Relaxed point defects in Dy3La3Cu2Si2S14 (P3)

Each is one defect in a periodic cell, named by the atoms that it adds and removes. Nearby atoms may have rearranged, and its site needn't be the most stable one. Unless it was free, the lattice is the bulk crystal's, which may come from another functional.

One S vacancy (Cu4Dy6La6S27Si4, charge +2), loosely relaxed in r2SCAN+rVV10:
47
Lattice="10.0731 0 0 5.0365 8.7235 0 0 0 11.4809" pbc="T T T"
S 6.888 3.583 0.173
S 3.52 4.158 0.21
S 10.088 5.977 0.218
S 4.71 0.908 0.305
Si 5.053 2.901 0.999
Dy 9.499 3.072 1.256
Dy 12.826 6.675 1.37
Dy 7.862 7.685 1.353
S 1.635 1.421 1.53
S 5.445 6.542 1.511
S 7.946 0.736 1.569
Cu 15.06 8.722 1.648
S 11.613 4.583 2.841
S 8.237 5.037 2.891
S 5.083 2.95 3.087
Si 9.929 4.711 4.084
La 2.561 2.075 4.284
La 5.571 5.622 4.343
La 7.134 1.266 4.372
S 13.293 7.372 4.377
S 7.201 7.986 4.369
Cu 5.057 8.721 4.422
S 9.762 2.464 4.559
S 4.743 0.965 5.876
S 3.511 4.206 5.944
S 10.056 5.728 5.89
S 6.906 3.673 6.039
Si 5.035 2.924 6.722
S 8.022 0.793 7.244
S 5.429 6.596 7.229
Dy 12.71 6.751 7.186
Dy 7.947 7.674 7.201
Cu 10.094 0.051 7.306
S 1.737 1.449 7.266
Dy 9.589 3.146 7.383
S 10.362 7.786 8.572
S 11.63 4.671 8.744
S 5.01 2.878 8.808
S 8.279 5.159 8.754
Si 10.098 5.916 9.572
La 7.043 1.077 10.044
La 5.569 5.572 10.007
La 2.468 2.041 10.054
S 9.678 2.223 10.147
Cu 10.052 0.001 10.218
S 13.368 7.279 10.174
S 7.127 7.952 10.175

One S vacancy (Cu4Dy6La6S27Si4, charge -2), relaxed in r2SCAN+rVV10:
47
Lattice="10.0731 0 0 5.0365 8.7235 0 0 0 11.4809" pbc="T T T"
S 10.078 5.838 0.143
S 4.716 0.873 0.239
S 7.11 3.531 0.202
Si 4.947 3.067 0.709
S 2.3 3.159 1.069
Dy 9.716 3.099 1.363
Dy 7.909 7.45 1.434
S 5.244 6.452 1.528
Dy 12.578 6.818 1.492
S 8.167 0.715 1.576
Cu 0.34 0.094 1.726
S 5.131 3.004 2.878
S 8.222 5.089 2.94
S 10.223 7.87 2.926
S 11.514 4.849 3.104
La 2.499 2.008 3.797
Si 9.935 5.968 3.869
La 7.096 1.208 4.26
La 5.517 5.581 4.297
Cu 10.077 0.048 4.431
S 9.766 2.276 4.463
S 13.335 7.357 4.492
S 7.112 7.919 4.458
S 4.666 0.956 5.803
S 3.418 4.102 5.834
S 6.862 3.611 5.951
S 9.949 5.919 5.963
Si 4.972 2.885 6.632
Dy 9.644 3.001 7.205
Dy 12.679 6.737 7.173
Dy 7.926 7.588 7.194
S 8.01 0.764 7.315
S 1.721 1.34 7.321
S 5.37 6.488 7.334
Cu 5.032 8.675 7.419
S 10.356 7.742 8.643
S 5.027 2.863 8.747
S 11.642 4.597 8.665
S 8.298 5.028 8.668
Si 10.091 5.807 9.519
La 7.112 1.072 10.141
La 2.561 1.954 10.107
S 9.772 2.106 10.165
La 5.612 5.435 10.164
S 7.158 7.821 10.211
S 13.361 7.17 10.259
Cu 5.062 8.61 10.398

One S vacancy (Cu4Dy6La6S27Si4, charge +1, atomic moments summing to 0.5 μB), loosely relaxed in r2SCAN+rVV10:
47
Lattice="10.0731 0 0 5.0365 8.7235 0 0 0 11.4809" pbc="T T T"
S 6.893 3.582 0.184
S 3.528 4.151 0.206
S 10.102 5.966 0.208
S 4.712 0.903 0.286
Si 5.056 2.889 1.002
Dy 9.501 3.078 1.332
Dy 12.807 6.67 1.394
Dy 7.881 7.659 1.393
S 1.651 1.425 1.527
S 5.428 6.555 1.504
S 7.946 0.731 1.57
Cu 10.028 0.014 1.665
S 8.225 5.149 2.845
S 11.611 4.619 2.853
S 5.075 2.912 3.086
Si 9.905 4.826 4.078
La 2.498 2.051 4.291
La 5.56 5.601 4.331
La 7.194 1.244 4.373
S 13.288 7.299 4.383
S 7.177 7.964 4.381
S 9.749 2.513 4.489
Cu 5.024 8.684 4.456
S 4.747 0.95 5.863
S 3.507 4.184 5.943
S 10.068 5.839 5.9
S 6.911 3.666 6.027
Si 5.039 2.905 6.705
S 5.426 6.587 7.238
Dy 12.695 6.751 7.154
Dy 7.96 7.654 7.174
Cu 10.096 0.046 7.293
S 8.029 0.802 7.263
S 1.732 1.447 7.273
Dy 9.596 3.151 7.335
S 10.362 7.79 8.592
S 11.631 4.665 8.727
S 8.284 5.146 8.746
S 5.018 2.866 8.798
Si 10.103 5.907 9.567
La 5.574 5.572 10.011
La 7.065 1.076 10.05
La 2.46 2.031 10.062
S 9.687 2.225 10.171
S 13.375 7.273 10.178
S 7.134 7.939 10.183
Cu 15.098 8.721 10.233

One La vacancy (Cu4Dy6La5S28Si4, charge -3), relaxed in r2SCAN+rVV10:
47
Lattice="10.0731 0 0 5.0365 8.7235 0 0 0 11.4809" pbc="T T T"
S 10.062 5.811 0.101
S 4.687 0.942 0.156
S 6.893 3.569 0.229
S 3.523 4.154 0.202
Si 5.034 2.873 1.027
S 1.702 1.453 1.538
Dy 9.561 3.115 1.463
Cu 0.026 0.009 1.625
S 8.025 0.783 1.558
S 5.453 6.559 1.552
Dy 12.839 6.714 1.6
Dy 7.923 7.621 1.56
S 11.625 4.59 2.888
S 8.261 5.076 2.898
S 10.385 7.729 2.873
S 5.028 2.883 3.078
Si 10.06 5.793 3.711
La 7.088 1.151 4.338
La 2.494 2.035 4.348
S 7.197 7.936 4.403
S 9.728 2.185 4.471
S 13.332 7.311 4.467
Cu 5.069 8.626 4.502
S 10.07 5.8 5.824
S 4.728 1.01 5.946
S 6.923 3.694 5.891
S 3.486 4.18 5.942
Si 5.086 3.017 6.658
Dy 12.749 6.687 7.049
Dy 7.894 7.558 7.032
Dy 9.475 3.074 7.128
S 7.986 0.766 7.309
S 1.683 1.383 7.3
S 5.382 6.554 7.384
Cu 15.084 8.72 7.445
S 11.584 4.613 8.599
S 8.242 5.097 8.642
S 10.324 7.737 8.568
S 5.063 2.943 8.78
Si 10.064 5.827 9.482
La 2.464 2.041 10.031
La 7.07 1.089 10.063
La 5.575 5.624 10.128
S 9.695 2.22 10.207
S 7.147 7.963 10.241
S 13.325 7.28 10.29
Cu 15.086 8.711 10.297

One La vacancy (Cu4Dy6La5S28Si4, charge -2, atomic moments summing to 0.8 μB), loosely relaxed in r2SCAN+rVV10:
47
Lattice="10.0731 0 0 5.0365 8.7235 0 0 0 11.4809" pbc="T T T"
S 10.06 5.82 0.113
S 4.689 0.944 0.162
S 6.897 3.571 0.23
S 3.524 4.159 0.208
Si 5.038 2.877 1.029
Dy 9.553 3.119 1.444
S 1.701 1.453 1.536
S 5.453 6.568 1.545
Dy 7.936 7.612 1.53
Cu 0.02 0.011 1.59
S 8.017 0.776 1.561
Dy 12.821 6.699 1.551
S 11.62 4.586 2.894
S 8.259 5.074 2.908
S 10.387 7.727 2.904
S 5.037 2.904 3.083
Si 10.056 5.782 3.727
La 7.038 1.154 4.336
La 2.518 2.073 4.332
S 7.21 7.971 4.408
S 9.738 2.105 4.472
S 13.367 7.248 4.46
Cu 5.053 8.538 4.484
S 10.073 5.792 5.841
S 6.937 3.692 5.874
S 3.497 4.224 5.938
S 4.71 1.037 5.957
Si 5.097 3.038 6.664
Dy 12.741 6.675 7.138
Dy 7.905 7.561 7.076
Dy 9.478 3.084 7.156
S 7.972 0.751 7.275
S 1.677 1.396 7.28
S 5.387 6.571 7.38
Cu 10.04 0.013 7.45
S 11.578 4.606 8.62
S 8.239 5.101 8.649
S 10.326 7.74 8.578
S 5.064 2.959 8.78
Si 10.058 5.83 9.494
La 2.468 2.043 10.032
La 7.063 1.094 10.059
La 5.579 5.623 10.124
S 9.689 2.218 10.192
S 7.156 7.965 10.224
S 13.324 7.28 10.26
Cu 15.091 8.712 10.274

One Dy vacancy (Cu4Dy5La6S28Si4, charge -3), loosely relaxed in r2SCAN+rVV10:
47
Lattice="10.0731 0 0 5.0365 8.7235 0 0 0 11.4809" pbc="T T T"
S 10.146 6.092 0.12
S 4.661 0.972 0.174
S 6.877 3.556 0.193
S 3.465 4.19 0.19
Si 5.024 2.927 0.929
S 7.914 0.624 1.466
S 5.401 6.538 1.538
Dy 12.647 6.709 1.456
Dy 7.98 7.587 1.477
Cu 10.027 0.026 1.622
S 1.765 1.279 1.605
S 8.247 5.095 2.908
S 10.344 7.738 2.947
S 5.019 2.929 3.03
S 11.688 4.667 2.991
Si 10.053 5.768 3.751
La 7.167 1.175 4.204
La 2.416 2.063 4.249
La 5.628 5.603 4.297
S 13.4 7.318 4.487
S 7.15 7.949 4.523
Cu 0.015 0.023 4.595
S 9.734 2.236 4.648
S 4.736 0.976 5.839
S 3.525 4.176 5.92
S 10.05 5.818 5.88
S 6.91 3.603 5.991
Si 5.036 2.895 6.707
Dy 12.698 6.732 7.168
Dy 7.976 7.626 7.181
S 7.982 0.72 7.267
S 1.768 1.39 7.338
Dy 9.565 3.014 7.293
S 5.438 6.536 7.289
Cu 0.016 0.001 7.382
S 10.372 7.779 8.55
S 11.604 4.634 8.67
S 8.291 5.124 8.709
S 4.988 2.854 8.795
Si 10.103 5.896 9.534
S 9.636 2.166 10.011
La 7.082 1.047 10.118
La 5.592 5.546 10.09
S 13.388 7.22 10.11
La 2.335 2.047 10.171
S 7.138 7.917 10.191
Cu 5.019 8.69 10.164

One Dy vacancy (Cu4Dy5La6S28Si4, charge -2, atomic moments summing to 0.8 μB), loosely relaxed in r2SCAN+rVV10:
47
Lattice="10.0731 0 0 5.0365 8.7235 0 0 0 11.4809" pbc="T T T"
S 10.147 6.056 0.109
S 4.655 0.981 0.171
S 6.882 3.56 0.209
S 3.476 4.2 0.217
Si 5.031 2.925 0.947
Dy 12.588 6.658 1.433
S 7.879 0.644 1.468
S 5.396 6.659 1.534
Dy 8.07 7.541 1.451
Cu 9.958 0.126 1.631
S 1.78 1.211 1.593
S 8.247 5.09 2.904
S 10.37 7.723 2.949
S 5.015 2.929 3.044
S 11.688 4.639 2.992
Si 10.057 5.748 3.759
La 7.151 1.171 4.263
La 2.423 2.064 4.299
La 5.63 5.603 4.323
S 13.406 7.316 4.474
S 7.158 7.948 4.512
Cu 0.02 0.021 4.616
S 9.731 2.231 4.63
S 4.73 0.976 5.859
S 3.527 4.182 5.93
S 10.057 5.807 5.882
S 6.911 3.605 6.003
Si 5.034 2.9 6.717
Dy 12.693 6.724 7.162
Dy 7.981 7.624 7.185
S 7.982 0.719 7.259
S 1.764 1.394 7.325
Dy 9.567 3.022 7.287
S 5.439 6.536 7.283
Cu 0.015 0.001 7.375
S 10.377 7.776 8.547
S 11.612 4.628 8.669
S 8.287 5.118 8.709
S 4.981 2.865 8.806
Si 10.104 5.888 9.516
S 9.637 2.161 10.012
La 7.071 1.064 10.073
La 2.341 2.054 10.139
La 5.595 5.549 10.069
S 13.38 7.226 10.131
Cu 5.021 8.686 10.122
S 7.143 7.92 10.177

One Cu vacancy (Cu3Dy6La6S28Si4, charge -1), loosely relaxed in r2SCAN+rVV10:
47
Lattice="10.0731 0 0 5.0365 8.7235 0 0 0 11.4809" pbc="T T T"
S 10.075 5.819 0.119
S 4.704 0.955 0.182
S 6.897 3.592 0.22
S 3.515 4.167 0.195
Si 5.036 2.901 1.003
Dy 9.551 3.074 1.5
Dy 12.686 6.722 1.493
Dy 7.964 7.63 1.506
Cu 10.071 0.002 1.628
S 8 0.761 1.561
S 1.702 1.406 1.567
S 5.408 6.551 1.556
S 11.585 4.585 2.88
S 8.248 5.113 2.889
S 10.372 7.745 2.882
S 5.03 2.903 3.087
Si 10.069 5.817 3.757
La 7.18 1.078 4.34
La 2.395 1.972 4.335
La 5.545 5.682 4.34
S 9.692 2.325 4.462
S 13.251 7.193 4.453
S 7.252 7.889 4.453
S 4.728 0.953 5.9
S 6.892 3.617 5.938
S 3.5 4.151 5.918
S 10.064 5.811 5.867
Si 5.039 2.904 6.696
Dy 9.552 3.089 7.107
Dy 12.673 6.716 7.102
Dy 7.984 7.617 7.105
S 8.008 0.764 7.276
S 1.704 1.405 7.288
S 5.411 6.556 7.272
Cu 10.073 0.004 7.396
S 11.603 4.607 8.619
S 8.26 5.09 8.642
S 10.353 7.746 8.611
S 5.033 2.902 8.792
Si 10.075 5.819 9.496
La 7.09 1.095 10.06
La 2.447 2.03 10.058
La 5.577 5.597 10.06
S 9.701 2.21 10.233
S 13.357 7.275 10.232
S 7.149 7.931 10.227
Cu 5.031 8.705 10.276

One Si vacancy (Cu4Dy6La6S28Si3, charge -4), relaxed in r2SCAN+rVV10:
47
Lattice="10.0731 0 0 5.0365 8.7235 0 0 0 11.4809" pbc="T T T"
S 4.684 0.691 0.139
S 10.076 5.816 0.074
S 7.125 3.713 0.183
S 3.301 4.314 0.158
Dy 9.488 3.157 1.275
Dy 12.662 6.639 1.285
Dy 8.058 7.649 1.281
Cu 10.073 0.011 1.634
S 8.017 0.785 1.556
S 1.713 1.392 1.572
S 5.398 6.567 1.559
S 11.589 4.613 2.888
S 8.267 5.108 2.899
S 10.362 7.741 2.869
S 5.038 2.915 3.099
Si 10.074 5.827 3.755
La 7.042 1.257 4.244
La 2.604 2.012 4.238
La 5.493 5.483 4.251
S 9.757 2.218 4.537
S 13.33 7.321 4.528
S 7.133 7.895 4.519
Cu 5.032 8.708 4.573
S 10.065 5.826 5.856
S 4.739 0.928 5.965
S 6.912 3.638 6.012
S 3.475 4.161 5.978
Si 5.037 2.907 6.707
Dy 9.598 3.036 7.228
Dy 12.695 6.783 7.217
Dy 7.919 7.61 7.222
S 7.998 0.807 7.344
S 5.381 6.525 7.337
Cu 10.072 0.001 7.409
S 1.742 1.39 7.355
S 11.605 4.616 8.587
S 8.267 5.087 8.609
S 10.346 7.742 8.581
S 5.027 2.906 8.805
Si 10.075 5.819 9.451
S 9.791 2.204 10.148
S 13.311 7.357 10.138
S 7.094 7.858 10.137
Cu 15.096 8.704 10.208
La 6.991 1.239 10.262
La 2.612 2.045 10.257
La 5.505 5.449 10.257

One Si vacancy (Cu4Dy6La6S28Si3, charge -3, atomic moments summing to 0.7 μB), relaxed in r2SCAN+rVV10:
47
Lattice="10.0731 0 0 5.0365 8.7235 0 0 0 11.4809" pbc="T T T"
S 4.663 0.665 0.098
S 10.058 5.809 0.09
S 7.132 3.664 0.173
S 3.322 4.31 0.174
Dy 9.531 3.145 1.338
Dy 12.659 6.626 1.314
Dy 8.042 7.639 1.335
S 8.003 0.789 1.526
S 5.41 6.574 1.541
Cu 10.054 0.017 1.638
S 1.708 1.394 1.558
S 11.595 4.612 2.901
S 8.264 5.099 2.904
S 10.367 7.742 2.872
S 5.056 2.92 3.068
Si 10.069 5.827 3.757
La 7.041 1.26 4.245
La 2.615 2.023 4.235
La 5.501 5.478 4.255
S 9.762 2.219 4.523
S 13.333 7.317 4.515
S 7.139 7.898 4.504
Cu 5.035 8.709 4.568
S 10.054 5.824 5.861
S 4.741 0.934 5.968
S 6.917 3.638 6.017
S 3.484 4.164 5.981
Si 5.043 2.909 6.715
Dy 9.591 3.046 7.213
Dy 12.692 6.769 7.2
Dy 7.922 7.612 7.208
S 7.995 0.799 7.335
S 5.387 6.535 7.334
Cu 10.07 0.01 7.401
S 1.741 1.395 7.351
S 11.601 4.61 8.596
S 8.25 5.079 8.644
S 10.35 7.726 8.583
S 5.031 2.912 8.816
Si 10.071 5.807 9.465
S 13.343 7.351 10.144
Cu 10.064 0.027 10.211
La 6.977 1.183 10.212
La 2.597 2.079 10.237
S 9.771 2.232 10.169
La 5.485 5.479 10.229
S 7.091 7.89 10.162

One interstitial S atom (Cu4Dy6La6S29Si4, charge -2), loosely relaxed in r2SCAN+rVV10:
49
Lattice="10.0731 0 0 5.0365 8.7235 0 0 0 11.4809" pbc="T T T"
S 10.038 6.1 0.087
S 4.604 0.875 0.245
S 6.821 3.433 0.185
S 3.49 4.112 0.181
Si 4.967 2.824 1.022
Dy 9.37 2.885 1.444
S 7.859 0.568 1.53
S 1.582 1.366 1.499
S 5.405 6.454 1.53
Dy 12.624 6.576 1.479
Dy 7.919 7.639 1.539
Cu 15.018 8.62 1.577
S 11.355 4.461 2.543
S 8.171 5.007 2.697
S 4.979 2.887 3.102
S 10.281 7.551 3.058
Si 9.895 5.596 3.913
S 9.449 2.165 4.293
La 2.259 2.319 4.335
S 7.033 8.173 4.301
La 6.935 0.895 4.353
S 13.377 7.115 4.413
Cu 14.965 8.696 4.352
La 5.811 5.573 4.452
S 11.175 4.858 5.535
S 8.498 5.776 5.68
S 4.504 0.859 5.878
S 6.858 3.344 6.029
S 3.73 4.11 6.041
Si 5.039 2.681 6.8
Dy 9.461 3.321 6.995
S 7.873 0.603 7.233
Dy 12.743 6.577 7.177
Dy 7.807 7.771 7.234
Cu 9.986 0.05 7.33
S 1.541 1.538 7.267
S 5.386 6.577 7.334
S 10.32 7.639 8.402
S 11.529 4.572 8.75
S 8.185 5.017 8.807
S 4.962 2.739 8.883
Si 10.004 5.846 9.503
La 6.987 0.922 10.045
La 2.313 2.015 10.101
La 5.573 5.525 10.094
S 9.559 2.121 10.22
S 13.333 7.157 10.172
S 7.093 7.922 10.176
Cu 15.033 8.636 10.232

One interstitial S atom (Cu4Dy6La6S29Si4, charge -1, atomic moments summing to 0.7 μB), loosely relaxed in r2SCAN+rVV10:
49
Lattice="10.0731 0 0 5.0365 8.7235 0 0 0 11.4809" pbc="T T T"
S 10.012 5.857 0.102
S 4.627 0.866 0.229
S 6.843 3.45 0.192
S 3.499 4.106 0.193
Si 4.987 2.82 1.016
Dy 9.44 2.944 1.408
S 7.911 0.608 1.517
S 1.6 1.395 1.473
S 5.405 6.444 1.5
Dy 12.652 6.595 1.468
Dy 7.933 7.608 1.489
Cu 4.982 8.624 1.57
S 11.443 4.5 2.677
S 8.201 4.949 2.764
S 10.319 7.569 2.968
S 4.964 2.866 3.097
Si 9.923 5.645 3.876
S 6.999 8.165 4.09
La 6.934 0.924 4.328
S 9.481 2.129 4.342
Cu 14.945 8.668 4.339
La 2.242 2.264 4.351
La 5.75 5.566 4.389
S 13.344 7.11 4.428
S 8.348 6.35 5.457
S 10.782 4.954 5.744
S 4.523 0.881 5.917
S 6.884 3.407 5.995
S 3.647 4.141 5.994
Si 5.031 2.759 6.754
S 7.89 0.607 7.24
Dy 9.427 3.011 7.202
Dy 12.724 6.561 7.182
S 1.561 1.445 7.277
S 5.404 6.525 7.326
Cu 15.019 8.685 7.318
Dy 7.841 7.792 7.516
S 10.369 7.625 8.524
S 11.585 4.517 8.726
S 8.219 5.043 8.679
S 4.978 2.769 8.845
Si 10.042 5.756 9.5
La 7 0.937 10.062
La 2.347 2.037 10.123
S 9.579 2.127 10.145
La 5.56 5.492 10.085
S 13.336 7.154 10.18
S 7.098 7.909 10.232
Cu 15.035 8.633 10.219

One interstitial La atom (Cu4Dy6La7S28Si4, charge +3), loosely relaxed in r2SCAN+rVV10:
49
Lattice="10.0731 0 0 5.0365 8.7235 0 0 0 11.4809" pbc="T T T"
S 10.664 5.479 0.055
S 4.588 0.834 0.249
S 6.753 3.463 0.191
S 3.458 4.133 0.29
Si 4.903 2.79 1.038
Cu 10.082 0.019 1.547
S 5.632 6.609 1.496
S 8.003 0.758 1.562
S 1.656 1.53 1.627
Dy 9.583 2.966 1.626
Dy 12.809 6.731 1.556
Dy 7.928 8.096 2.211
S 8.322 5.189 2.849
S 10.477 7.725 2.906
S 11.664 4.605 2.965
S 5.003 2.855 3.11
Si 10.16 5.821 3.803
La 5.65 5.539 4.342
La 7.075 1.1 4.353
S 13.44 7.257 4.36
Cu 10.061 0.033 4.495
La 2.404 2.179 4.495
S 9.662 2.253 4.47
S 7.13 8.017 4.633
S 4.692 0.914 5.936
S 3.615 4.197 5.94
S 10.026 5.808 5.89
S 6.934 3.581 6.047
Si 5.064 2.846 6.738
Dy 12.669 6.741 6.972
Dy 9.529 2.973 7.215
S 5.428 6.532 7.202
S 7.996 0.706 7.278
S 1.68 1.413 7.321
Dy 7.994 7.653 7.289
Cu 5.033 8.693 7.364
S 11.884 4.534 8.468
S 10.439 7.682 8.659
S 4.953 2.728 8.826
S 8.455 5.058 8.754
Si 10.447 5.71 9.408
La 5.094 5.449 9.806
S 6.965 7.906 9.97
La 7.022 1.037 10.074
La 2.363 2.013 10.11
S 9.635 2.208 10.217
Cu 14.991 8.713 10.206
S 13.287 7.276 10.328
La 8.006 5.858 11.431

One interstitial La atom (Cu4Dy6La7S28Si4, charge +2, atomic moments summing to 0.7 μB), loosely relaxed in r2SCAN+rVV10:
49
Lattice="10.0731 0 0 5.0365 8.7235 0 0 0 11.4809" pbc="T T T"
La 7.99 5.935 0.045
S 10.663 5.447 0.058
S 4.598 0.848 0.227
S 6.776 3.467 0.181
S 3.486 4.135 0.275
Si 4.932 2.796 1.026
S 5.59 6.618 1.535
Dy 12.832 6.716 1.549
Cu 0.026 0.038 1.559
S 8.006 0.751 1.554
S 1.637 1.583 1.576
Dy 9.557 2.983 1.605
Dy 8.022 8.207 2.21
S 8.327 5.179 2.894
S 10.532 7.719 2.919
S 11.668 4.598 2.97
S 5.011 2.839 3.101
Si 10.168 5.819 3.806
La 5.648 5.548 4.326
La 7.086 1.086 4.357
S 13.441 7.251 4.383
Cu 10.067 0.021 4.512
La 2.402 2.127 4.464
S 9.664 2.243 4.469
S 7.121 7.959 4.669
S 4.696 0.904 5.935
S 3.599 4.176 5.92
S 10.042 5.811 5.894
S 6.925 3.579 6.038
Si 5.054 2.842 6.725
Dy 12.666 6.731 6.999
Dy 9.532 2.991 7.22
S 5.392 6.512 7.214
S 7.992 0.707 7.276
S 1.674 1.413 7.308
Dy 7.976 7.637 7.289
Cu 5.029 8.689 7.355
S 11.834 4.523 8.462
S 10.426 7.674 8.668
S 4.951 2.739 8.815
S 8.425 5.069 8.759
Si 10.399 5.699 9.423
La 5.164 5.46 9.832
S 6.958 7.926 9.936
La 7.022 1.026 10.072
La 2.345 2.023 10.104
S 9.615 2.202 10.186
Cu 14.981 8.709 10.19
S 13.289 7.256 10.304

One interstitial Dy atom (Cu4Dy7La6S28Si4, charge +3), loosely relaxed in r2SCAN+rVV10:
49
Lattice="10.0731 0 0 5.0365 8.7235 0 0 0 11.4809" pbc="T T T"
S 10.476 5.689 0.086
S 4.625 0.862 0.249
S 6.742 3.449 0.161
S 3.41 4.137 0.279
Si 4.884 2.821 1.037
S 5.664 6.563 1.462
S 8.029 0.751 1.576
S 1.674 1.504 1.63
Dy 9.605 2.953 1.614
Dy 12.801 6.73 1.563
Cu 5.068 8.702 1.573
Dy 7.996 8.07 2.081
S 8.32 5.201 2.766
S 11.656 4.601 2.957
S 10.493 7.735 2.957
S 5.014 2.879 3.105
Si 10.143 5.811 3.789
La 5.656 5.548 4.338
La 7.096 1.11 4.361
S 13.452 7.258 4.363
Cu 10.083 0.028 4.49
La 2.424 2.159 4.485
S 9.68 2.252 4.474
S 7.159 8.005 4.567
S 4.703 0.92 5.918
S 3.603 4.197 5.949
S 9.986 5.768 5.88
S 6.938 3.59 6.047
Si 5.064 2.85 6.729
Dy 12.66 6.734 6.983
Dy 9.549 2.988 7.226
S 5.431 6.543 7.214
S 8.006 0.716 7.28
S 1.696 1.393 7.341
Dy 7.987 7.643 7.268
Cu 5.036 8.698 7.383
S 11.82 4.56 8.535
S 10.435 7.708 8.599
S 4.96 2.717 8.818
S 8.405 5.058 8.808
Si 10.368 5.775 9.434
La 5.072 5.441 9.784
La 7.046 1.034 10.058
La 2.389 1.973 10.102
S 7.045 7.816 10.109
S 9.664 2.194 10.242
S 13.298 7.292 10.336
Cu 15.06 8.688 10.282
Dy 7.913 5.704 11.413

One interstitial Dy atom (Cu4Dy7La6S28Si4, charge +2, atomic moments summing to 0.8 μB), loosely relaxed in r2SCAN+rVV10:
49
Lattice="10.0731 0 0 5.0365 8.7235 0 0 0 11.4809" pbc="T T T"
S 10.524 5.571 0.083
Dy 7.933 5.834 0.068
S 4.642 0.877 0.233
S 6.787 3.495 0.152
S 3.453 4.139 0.265
Si 4.937 2.834 1.02
S 5.61 6.585 1.496
Dy 12.82 6.72 1.549
Cu 0.035 0.014 1.568
S 8.019 0.755 1.558
S 1.653 1.559 1.584
Dy 9.576 2.98 1.586
Dy 8.039 8.142 2.103
S 8.318 5.178 2.829
S 11.66 4.597 2.964
S 10.527 7.727 2.952
S 5.028 2.866 3.094
Si 10.147 5.812 3.792
La 5.649 5.554 4.316
La 7.097 1.096 4.355
La 2.426 2.113 4.441
S 13.445 7.254 4.382
Cu 10.081 0.017 4.505
S 9.685 2.242 4.484
S 7.144 7.959 4.623
S 4.702 0.909 5.922
S 3.587 4.175 5.928
S 10.005 5.776 5.886
S 6.928 3.59 6.04
Si 5.054 2.844 6.721
Dy 12.651 6.724 7.006
Dy 9.539 3.001 7.243
S 5.388 6.523 7.216
S 7.995 0.711 7.269
S 1.686 1.392 7.323
Dy 7.967 7.618 7.283
Cu 5.028 8.694 7.371
S 11.784 4.537 8.509
S 10.422 7.688 8.63
S 4.958 2.738 8.811
S 8.375 5.065 8.833
Si 10.337 5.738 9.445
La 5.153 5.459 9.827
S 7.028 7.841 10.04
La 7.048 1.035 10.057
La 2.383 1.983 10.104
S 9.655 2.182 10.205
Cu 15.043 8.682 10.245
S 13.296 7.271 10.302

One interstitial Cu atom (Cu5Dy6La6S28Si4, charge +1), loosely relaxed in r2SCAN+rVV10:
49
Lattice="10.0731 0 0 5.0365 8.7235 0 0 0 11.4809" pbc="T T T"
S 6.877 3.458 0.145
S 4.715 0.98 0.153
S 3.531 4.22 0.199
S 9.774 5.767 0.153
Si 4.99 2.908 0.998
Cu 7.64 5.297 1.064
Dy 8.078 7.96 1.447
S 8.081 0.697 1.541
S 1.717 1.502 1.531
Dy 9.579 2.995 1.5
S 5.643 6.533 1.497
Dy 12.833 6.705 1.528
Cu 5.135 8.693 1.59
S 11.653 4.589 2.871
S 10.43 7.7 2.85
S 5.065 2.899 3.074
S 8.328 4.877 3.172
Si 10.168 5.8 3.787
La 7.112 1.059 4.331
La 2.463 2.066 4.364
La 5.66 5.571 4.376
S 13.436 7.233 4.393
S 7.227 7.943 4.39
S 9.727 2.159 4.461
Cu 5.098 8.676 4.471
S 4.709 0.93 5.927
S 10.173 5.836 5.884
S 6.915 3.538 5.972
S 3.538 4.172 5.965
Si 5.048 2.875 6.74
Dy 9.545 3.049 7.19
S 5.439 6.559 7.242
Dy 12.693 6.684 7.201
Dy 7.981 7.673 7.182
Cu 0.015 0.003 7.347
S 7.999 0.704 7.251
S 1.701 1.437 7.273
S 8.205 5.086 8.567
S 11.554 4.62 8.708
S 10.331 7.724 8.669
S 5.034 2.879 8.822
Si 9.961 5.798 9.507
La 7.098 1.018 10.011
La 2.428 2.085 10.03
La 5.603 5.6 9.996
S 7.153 7.994 10.134
S 9.67 2.203 10.19
S 13.369 7.228 10.222
Cu 5.025 8.701 10.22

One interstitial Si atom (Cu4Dy6La6S28Si5, charge +4), loosely relaxed in r2SCAN+rVV10:
49
Lattice="10.0731 0 0 5.0365 8.7235 0 0 0 11.4809" pbc="T T T"
S 4.806 1.079 0.145
S 6.912 3.522 0.229
S 3.547 4.29 0.208
S 9.511 5.707 0.208
Si 4.911 2.965 1.076
Si 7.592 5.255 1.179
S 5.865 6.497 1.421
Dy 8.201 8.144 1.441
S 8.148 0.649 1.537
S 1.782 1.526 1.528
Dy 9.664 2.864 1.525
Dy 12.792 6.714 1.567
Cu 5.218 8.659 1.559
S 11.64 4.565 2.839
S 10.466 7.688 2.816
S 5.064 2.93 3.123
S 8.299 4.807 3.128
Si 10.246 5.817 3.786
S 13.444 7.217 4.321
S 7.236 7.931 4.321
La 7.105 1.049 4.351
La 2.467 2.071 4.424
S 9.719 2.154 4.423
Cu 5.107 8.666 4.39
La 5.611 5.567 4.475
S 4.709 0.922 5.944
S 10.104 5.81 5.855
S 6.916 3.53 5.969
S 3.517 4.17 6.04
Si 5.053 2.865 6.761
S 7.965 0.69 7.224
Dy 9.524 3.031 7.164
S 5.405 6.602 7.205
Dy 12.651 6.682 7.202
Dy 7.962 7.721 7.159
Cu 10.053 0.031 7.33
S 1.673 1.444 7.267
S 8.137 5.058 8.512
S 10.279 7.733 8.72
S 5.074 2.866 8.849
S 11.502 4.645 8.775
Si 9.856 5.794 9.424
La 5.543 5.62 9.855
La 7.16 1.004 9.966
La 2.444 2.086 9.993
S 9.688 2.207 10.224
S 7.173 7.984 10.156
Cu 5.051 8.702 10.248
S 13.376 7.234 10.252
